Relaxed surfaces of SnTe2Cs (P4/nmm)

Miller indices refer to the conventional cell with roughly a = 4.5 Å, c = 15.6 Å. A slab's termination, or an adsorbate's site, needn't be the most stable one. Unless it was free, the lattice is the bulk crystal's, which may come from another functional.

A (001) slab (2 Cs, 2 Sn and 4 Te atoms), relaxed in r2SCAN+rVV10 with the first 4 atoms held:
8
Lattice="4.5941 0 0 0 4.5941 0 0 0 27.9114" pbc="T T F"
Te 3.446 3.446 12.343
Sn 1.149 1.149 12.481
Sn 3.446 3.446 15.431
Te 1.149 1.149 15.568
Cs 3.446 3.446 8.181
Te 1.149 1.149 9.662
Te 3.446 3.446 18.25
Cs 1.149 1.149 19.73
